Relaxed point defects in MnCoAl (I4mm)

Each is one defect in a periodic cell, named by the atoms that it adds and removes. Nearby atoms may have rearranged, and its site needn't be the most stable one. Unless it was free, the lattice is the bulk crystal's, which may come from another functional.

One Mn vacancy (Al20Co20Mn19, net moment 95 μB), relaxed in r2SCAN:
59
Lattice="-2.9967 -2.9967 -8.6028 -4.495 7.4917 4.3014 5.9933 8.99 0" pbc="T T T"
Co 2.959 6.042 -8.556
Al -1.531 1.478 -7.03
Al -1.473 4.531 -7.018
Al 1.548 4.569 -7.008
Al 1.548 7.441 -6.924
Co -2.996 3.004 -5.69
Co -0.003 3.011 -5.715
Co -2.991 5.99 -5.672
Co 0.003 8.992 -5.65
Co -2.998 0.012 -5.629
Co -0.004 5.99 -5.632
Co 3 5.998 -5.54
Mn -4.513 1.539 -4.313
Mn -1.485 1.514 -4.346
Mn -4.547 4.505 -4.331
Mn -1.506 4.483 -4.322
Mn 1.483 4.48 -4.318
Mn -4.507 7.476 -4.319
Mn -1.508 7.492 -4.315
Mn 1.482 7.506 -4.289
Mn -1.502 10.542 -4.329
Al -3.008 3.016 -2.68
Al -0.013 3.005 -2.672
Al -6.061 5.944 -2.683
Al -3.009 5.989 -2.688
Al -0.001 6.001 -2.681
Al 2.992 5.974 -2.702
Al -2.991 9.004 -2.698
Al -0.026 9.009 -2.696
Al 2.99 9.01 -2.703
Al -0.08 12.066 -2.711
Co -1.501 4.506 -1.372
Co -4.514 7.494 -1.412
Co -1.508 7.503 -1.361
Co 1.516 7.518 -1.373
Co 4.496 7.462 -1.418
Co -1.509 10.498 -1.358
Co 1.485 10.502 -1.41
Co -4.491 4.488 -1.348
Co 1.476 4.475 -1.348
Mn -2.941 2.938 -0.056
Mn -0.062 2.867 -0.065
Mn 3.125 9.059 -0.088
Mn -5.965 6.028 0.022
Mn -3.013 6.01 -0.004
Mn 0.003 6.003 -0.023
Mn 3.006 6.007 -0.024
Mn -3.038 8.989 -0.007
Mn 0.009 9.005 -0.03
Mn 0.024 11.97 -0.016
Al -1.491 4.48 1.602
Al -1.486 7.498 1.596
Al -1.488 10.493 1.607
Al 1.527 10.474 1.613
Al 1.518 13.456 1.598
Al -4.544 7.548 1.708
Co -3.013 6.012 2.899
Co -2.968 8.994 2.887
Co 0.007 11.983 2.939

One Co vacancy (Al20Co19Mn20, net moment 99 μB), relaxed in r2SCAN:
59
Lattice="-2.9967 -2.9967 -8.6028 -4.495 7.4917 4.3014 5.9933 8.99 0" pbc="T T T"
Al -1.497 1.506 -6.995
Al -1.515 4.496 -7.003
Al 1.502 4.5 -6.987
Al 1.494 7.499 -6.985
Co -2.996 0.009 -5.703
Co -3.001 3.001 -5.669
Co 0.012 3.01 -5.681
Co -3.002 5.998 -5.678
Co -0.011 5.997 -5.714
Co 0.01 8.979 -5.673
Mn 1.551 4.547 -4.37
Mn 1.557 7.433 -4.37
Mn 4.442 7.437 -4.361
Mn -4.487 1.486 -4.329
Mn -1.495 1.495 -4.329
Mn -4.508 4.502 -4.317
Mn -1.491 4.502 -4.332
Mn -4.497 7.485 -4.327
Mn -1.483 7.486 -4.331
Mn -1.488 10.491 -4.303
Al -2.987 2.993 -2.707
Al 0.013 3.012 -2.706
Al -5.996 5.994 -2.676
Al -2.983 5.997 -2.701
Al 0.016 5.993 -2.691
Al -3 8.971 -2.696
Al 0.024 8.962 -2.706
Al 2.995 8.979 -2.685
Al 0.006 11.983 -2.688
Al 2.995 5.992 -2.623
Co -1.496 1.496 -1.386
Co -4.486 4.496 -1.41
Co -1.493 4.492 -1.381
Co -4.508 7.476 -1.369
Co -1.495 7.487 -1.376
Co -1.497 10.476 -1.411
Co 1.486 10.499 -1.375
Co 1.492 4.488 -1.349
Co 1.496 7.497 -1.341
Co 4.501 7.498 -1.347
Mn -0.058 12.047 -0.072
Mn -3.007 3.005 -0.035
Mn -0.004 2.982 -0.016
Mn -3.003 5.987 -0.031
Mn -0.009 5.988 -0.021
Mn 2.996 5.992 -0.002
Mn -2.996 8.993 -0.028
Mn -0.01 9.003 -0.026
Mn 3.001 9.004 -0.004
Al -1.507 4.502 1.605
Al -4.508 7.476 1.588
Al -1.501 7.492 1.609
Al -1.5 10.505 1.607
Al 1.471 10.513 1.593
Al 1.487 13.482 1.619
Co -3.003 5.994 2.927
Co -3.003 8.99 2.91
Co 0.005 11.985 2.957
Mn -4.491 7.501 4.265

One Al vacancy (Al19Co20Mn20, net moment 99.1 μB), relaxed in r2SCAN:
59
Lattice="-2.9967 -2.9967 -8.6028 -4.495 7.4917 4.3014 5.9933 8.99 0" pbc="T T T"
Al -1.499 1.516 -6.998
Al 1.469 4.476 -7.005
Al 1.47 7.494 -7.047
Al -1.505 4.49 -6.933
Co 2.982 5.996 -5.778
Co -3.008 -0.001 -5.72
Co -3.005 2.991 -5.652
Co -3.002 6.002 -5.655
Co 0 6.004 -5.688
Co 0 8.985 -5.693
Co -0.002 2.994 -5.63
Mn 1.548 7.448 -4.366
Mn -1.521 1.471 -4.322
Mn -4.51 4.493 -4.338
Mn -1.485 4.515 -4.305
Mn 1.538 4.548 -4.312
Mn -4.509 7.507 -4.346
Mn -1.488 7.499 -4.323
Mn 4.43 7.459 -4.32
Mn -1.511 10.488 -4.346
Mn 1.497 10.461 -4.33
Co 2.984 6.004 -2.772
Al -3.001 3.008 -2.713
Al -0.001 2.984 -2.726
Al -5.994 6.004 -2.717
Al -3.019 6.001 -2.714
Al 0.08 6.044 -2.688
Al 2.941 8.907 -2.671
Al -3.035 9.012 -2.721
Al 0.005 8.984 -2.703
Al -0.003 11.982 -2.717
Co -1.527 1.475 -1.394
Co -4.507 4.503 -1.389
Co -1.481 4.519 -1.406
Co 1.519 4.489 -1.431
Co -4.51 7.492 -1.379
Co -1.51 7.494 -1.42
Co 4.491 7.464 -1.416
Co -1.494 10.473 -1.389
Co 1.489 10.501 -1.406
Mn -3.009 3.001 -0.052
Mn -0.001 3.006 -0.057
Mn 0.047 6.039 -0.076
Mn 2.923 6.056 -0.111
Mn 0.053 8.94 -0.08
Mn 2.936 8.941 -0.066
Mn -0.015 -0.008 -0.046
Mn -2.997 5.997 -0.044
Mn -2.986 8.983 -0.039
Mn -0.057 12.037 -0.027
Al -1.492 4.507 1.584
Al -4.496 7.48 1.583
Al -1.486 7.488 1.597
Al -1.473 10.481 1.57
Al 1.473 10.503 1.587
Al 1.485 13.471 1.577
Co -2.998 5.984 2.911
Co -2.997 8.988 2.905
Co -0.019 11.998 2.94
